Relaxed point defects in Cd2ZnS3 (Cc)

Each is one defect in a periodic cell, named by the atoms that it adds and removes. Nearby atoms may have rearranged, and its site needn't be the most stable one. Unless it was free, the lattice is the bulk crystal's, which may come from another functional.

P in place of one S atom (Cd16PS23Zn8, charge +1), relaxed in r2SCAN+rVV10:
48
Lattice="-5.7394 6.0542 6.5344 -5.7394 -6.0542 6.5344 8.1622 6.0542 6.5589" pbc="T T T"
S 0.14 1.471 2.541
Cd -1.349 -0.286 3.404
S -4.509 0.849 5.439
S -0.945 -1.072 5.709
S -4.659 -2.865 5.777
S -1.194 3.226 5.795
S 2.527 5.021 5.782
S -4.566 4.961 5.94
Cd -2.203 1.016 6.516
Cd 1.227 2.992 6.532
Zn 4.739 5.112 6.467
Cd -5.756 -4.998 6.561
Zn -2.358 5.029 6.68
P -5.481 -0.413 8.712
S 4.709 5.177 8.814
S -5.582 1.771 8.908
S -1.96 0.983 9.013
S -2.462 5.109 8.989
S 1.334 7.041 9.048
S -2.248 -3.217 9.061
S 1.185 2.944 9.053
Zn 3.555 7.035 9.681
Cd -6.887 -2.415 9.834
Cd -3.274 -1.045 9.79
Zn 0.212 0.984 9.793
Cd 3.568 3.155 9.829
Cd -0.025 5.033 9.794
Zn -3.429 7.063 9.847
Cd 0.127 9.104 9.846
Cd -3.322 2.889 9.852
Zn -7.276 0.697 10.094
S 0.086 0.909 12.131
S -3.437 6.94 12.176
S -6.979 0.823 12.324
S -3.471 3.13 12.332
S 0.228 5.042 12.312
S 0.038 9.186 12.381
Zn 2.454 5.155 12.978
Cd 2.428 8.84 13.031
Cd -4.536 0.966 13.059
Cd -8.022 3.004 13.086
Cd -1.037 2.986 13.057
Zn -4.494 5.08 13.065
Cd -1.075 7.036 13.111
S -4.569 5.134 15.406
S -1.051 2.927 15.591
S -1.108 7.017 15.66
Cd -2.309 4.931 16.482

P in place of one S atom (Cd16PS23Zn8, charge +3), loosely relaxed in r2SCAN+rVV10:
48
Lattice="-5.7394 6.0542 6.5344 -5.7394 -6.0542 6.5344 8.1622 6.0542 6.5589" pbc="T T T"
S 0.155 1.344 2.555
Cd -1.041 -0.763 3.239
Cd -1.259 3.176 3.584
S -4.606 -2.924 5.649
S -4.651 0.879 5.565
S -0.906 -1.11 5.728
S -4.557 5.098 5.769
S -1.474 2.926 6.078
Cd 0.979 2.866 6.513
Cd -5.757 -4.956 6.584
Cd -2.376 0.69 6.63
Zn 5.26 5.149 6.678
Zn -2.516 4.829 6.776
S -5.659 3.197 8.855
S 4.743 5.19 8.864
S 1.267 2.929 9.002
S -2.365 5.122 9.026
S -2.045 0.976 9.115
S 1.443 6.943 9.105
Zn -6.673 1.343 9.415
Cd -2.642 -1.288 9.736
Zn 0.216 1.004 9.719
Cd 3.692 3.026 9.658
Cd 0.014 4.966 9.774
Zn -3.43 7.006 9.832
Zn 3.653 7.046 9.772
Cd -3.359 2.973 9.874
P -6.037 -0.49 10.658
S -4.199 -0.958 11.677
S 0.089 0.943 12.08
S -3.428 7.005 12.145
S -0.076 9.248 12.186
S -6.98 0.515 12.31
S 0.157 5.005 12.327
S -3.451 3.173 12.362
Zn 2.377 5.026 12.388
Cd -7.961 2.948 12.888
Cd 2.372 9.049 12.883
Cd -1.076 7.092 13.028
Cd -1.051 2.935 13.106
Zn -4.464 5.137 13.061
Cd -4.556 1.147 13.208
S -7.807 2.6 15.388
S -4.441 5.214 15.386
S -0.711 7.057 15.538
S -1.074 2.918 15.606
Cd -5.404 3.057 16.207
Cd -2.095 5.09 16.351

P in place of one S atom (Cd16PS23Zn8, atomic moments summing to 0.6 μB), relaxed in r2SCAN+rVV10:
48
Lattice="-5.7394 6.0542 6.5344 -5.7394 -6.0542 6.5344 8.1622 6.0542 6.5589" pbc="T T T"
P 0.194 1.024 2.555
Cd -1.092 -1.043 3.152
S -4.607 0.862 5.596
S -0.976 -1.018 5.722
S -1.176 3.177 5.744
S -4.66 -2.906 5.822
S -4.471 5.035 5.814
S 2.478 5.013 5.789
Zn -5.728 -0.958 6.531
Cd -2.241 1.022 6.517
Cd -5.704 2.94 6.533
Cd 1.224 2.945 6.524
Zn -2.248 5.089 6.533
Zn 4.675 5.08 6.546
S -5.739 -0.852 8.865
S -2.231 5.168 8.874
S 4.654 5.153 8.891
S -2.256 -3.175 9.048
S -2.125 1.02 9.046
S -5.767 2.827 9.052
S 1.178 2.859 9.056
S 1.371 7.079 9.064
Cd -6.811 -2.971 9.721
Cd -3.384 -1.044 9.791
Zn -6.866 0.94 9.81
Zn 0.073 0.952 9.781
Cd -3.365 3.1 9.794
Cd 3.574 3.07 9.836
Cd 0.12 5.021 9.809
Zn -3.364 7.012 9.795
Zn 3.572 7.007 9.809
S -6.882 0.876 12.149
S 0.015 0.873 12.132
S -3.378 6.923 12.163
S -3.441 3.174 12.321
S 0.235 5.013 12.341
S 0.054 9.234 12.342
Cd -4.517 1.018 13.067
Cd 2.344 1.003 13.076
Cd -7.964 2.974 13.057
Cd -1.043 2.968 13.097
Zn -4.525 5.095 13.051
Cd -1.023 7.073 13.081
S -4.536 5.182 15.404
S -1.104 2.887 15.623
S -0.903 7.076 15.615
Cd -5.603 3.094 16.349
Cd -2.184 5.038 16.36

P in place of one S atom (Cd16PS23Zn8, charge +2, atomic moments summing to 0.6 μB), loosely relaxed in r2SCAN+rVV10:
48
Lattice="-5.7394 6.0542 6.5344 -5.7394 -6.0542 6.5344 8.1622 6.0542 6.5589" pbc="T T T"
Cd -1.035 -1.137 3.303
P 0.407 0.977 3.432
S 1.624 0.918 5.181
S -4.682 0.862 5.587
S -4.696 -2.883 5.815
S -1.17 -1.104 5.844
S -1.302 3.175 5.826
S 2.482 5.01 5.81
S -4.492 5.057 5.812
Cd -5.706 2.97 6.509
Zn -2.277 5.122 6.509
Cd -2.356 1.004 6.551
Cd 1.085 3.099 6.581
Zn 4.666 5.079 6.58
S -5.737 -0.85 8.858
S -2.17 5.075 8.851
S 4.791 5.202 8.897
S -2.194 -3.067 9.04
S -5.757 2.809 9.024
S -2.12 1.034 9.052
S 1.247 2.834 9.062
S 1.432 7.089 9.055
Zn -2.907 7.027 9.58
Cd -6.721 -2.913 9.846
Cd -3.401 -0.976 9.83
Zn -6.85 0.941 9.84
Zn 0.063 0.952 9.757
Cd -3.383 3.061 9.828
Cd 3.641 3.171 9.816
Cd 0.221 5.015 9.768
Zn 3.627 6.999 9.82
S -0.076 0.891 12.114
S -6.846 0.844 12.159
S -3.47 3.223 12.331
S 0.181 4.999 12.304
S 0.045 9.287 12.269
Cd 2.315 1.029 12.608
Cd -4.487 1.035 13.069
Cd -8.04 2.843 13.053
Cd -1.093 2.984 13.13
Zn -4.727 4.994 13.054
Zn 2.384 5.095 13.084
Cd -0.552 7.134 13.264
S -4.459 5.244 15.354
S -0.96 2.827 15.631
S -0.911 7.082 15.698
Cd -5.495 3.132 16.274
Cd -2.11 4.941 16.329

P in place of one S atom (Cd32PS47Zn16, charge -1), relaxed in r2SCAN+rVV10:
96
Lattice="4.528 0 -13.0811 -13.9016 0 -0.0245 -6.9508 12.1084 -0.0123" pbc="T T T"
Cd -2.435 1.03 -13.087
Cd 1.092 2.94 -13.063
Cd -5.91 2.958 -13.077
Cd -12.858 7.078 -13.103
Cd -5.9 7.081 -13.091
Cd -9.354 9.02 -13.096
Cd -2.392 9.047 -13.066
Cd -9.383 1.03 -13.006
S -9.412 5.2 -10.775
S -2.432 5.183 -10.765
S -12.829 11.238 -10.776
S -5.929 11.22 -10.76
P -9.219 1.029 -10.563
S -2.264 1.024 -10.563
S -5.893 2.876 -10.562
S -12.717 7.105 -10.576
S -5.77 7.055 -10.564
S -9.408 8.929 -10.576
S -2.489 8.908 -10.553
S 0.996 2.898 -10.547
Zn -7.069 0.961 -9.855
Cd -10.45 3.023 -9.853
Zn -10.509 7.015 -9.852
Cd -13.992 9.189 -9.855
Zn -0.054 0.958 -9.832
Cd -3.51 3.098 -9.819
Cd -7.068 4.993 -9.843
Cd -0.083 5.048 -9.814
Zn -3.563 6.997 -9.838
Cd -7.005 9.141 -9.83
Cd -10.496 11.086 -9.833
Cd -3.516 11.153 -9.849
S -7.018 0.869 -7.473
S -0.082 0.87 -7.479
S -10.527 6.942 -7.502
S -3.579 6.911 -7.488
S -10.566 3.215 -7.298
S -3.58 3.178 -7.291
S -13.847 5.049 -7.306
S -6.894 5.018 -7.304
S -14.024 9.243 -7.318
S -7.071 9.217 -7.301
S -17.32 11.052 -7.3
S -10.348 11.089 -7.302
Cd -11.607 1.024 -6.597
Cd -8.167 2.937 -6.583
Cd -1.175 2.958 -6.552
Zn -11.642 5.116 -6.569
Zn -4.694 5.085 -6.56
Cd -15.131 7.094 -6.57
Cd -8.174 7.064 -6.559
Cd -11.624 9.028 -6.569
Zn -8.143 11.147 -6.57
Zn -15.12 11.167 -6.582
Cd -4.687 1.026 -6.54
Cd -4.669 9.002 -6.548
S -11.653 5.203 -4.227
S -4.703 5.175 -4.212
S -15.128 11.236 -4.227
S -8.17 11.236 -4.228
S -11.489 1.025 -4.057
S -4.535 1.026 -4.018
S -8.201 2.879 -4.042
S -1.243 2.879 -4.03
S -14.974 7.082 -4.039
S -8.024 7.076 -4.028
S -11.671 8.941 -4.042
S -4.727 8.915 -4.027
Zn -9.292 0.963 -3.295
Zn -2.33 0.96 -3.28
Cd -12.736 3.096 -3.307
Cd -5.805 3.088 -3.276
Cd -9.305 5.024 -3.28
Cd -2.347 5.026 -3.266
Zn -12.766 7.025 -3.299
Zn -5.819 7.006 -3.283
Cd -16.233 9.154 -3.293
Cd -9.269 9.154 -3.278
Cd -12.777 11.093 -3.288
Cd -5.812 11.086 -3.287
S -9.314 0.88 -0.952
S -2.354 0.871 -0.958
S -12.783 6.938 -0.959
S -5.841 6.936 -0.942
S -12.808 3.188 -0.807
S -5.846 3.18 -0.755
S -16.103 5.03 -0.768
S -9.154 5.026 -0.757
S -16.282 9.231 -0.774
S -9.329 9.235 -0.759
S -19.57 11.085 -0.808
S -12.629 11.09 -0.764
Zn -13.887 5.088 -0.032
Zn -6.947 5.097 -0.025
Zn -17.386 11.154 -0.033
Zn -10.417 11.164 -0.017
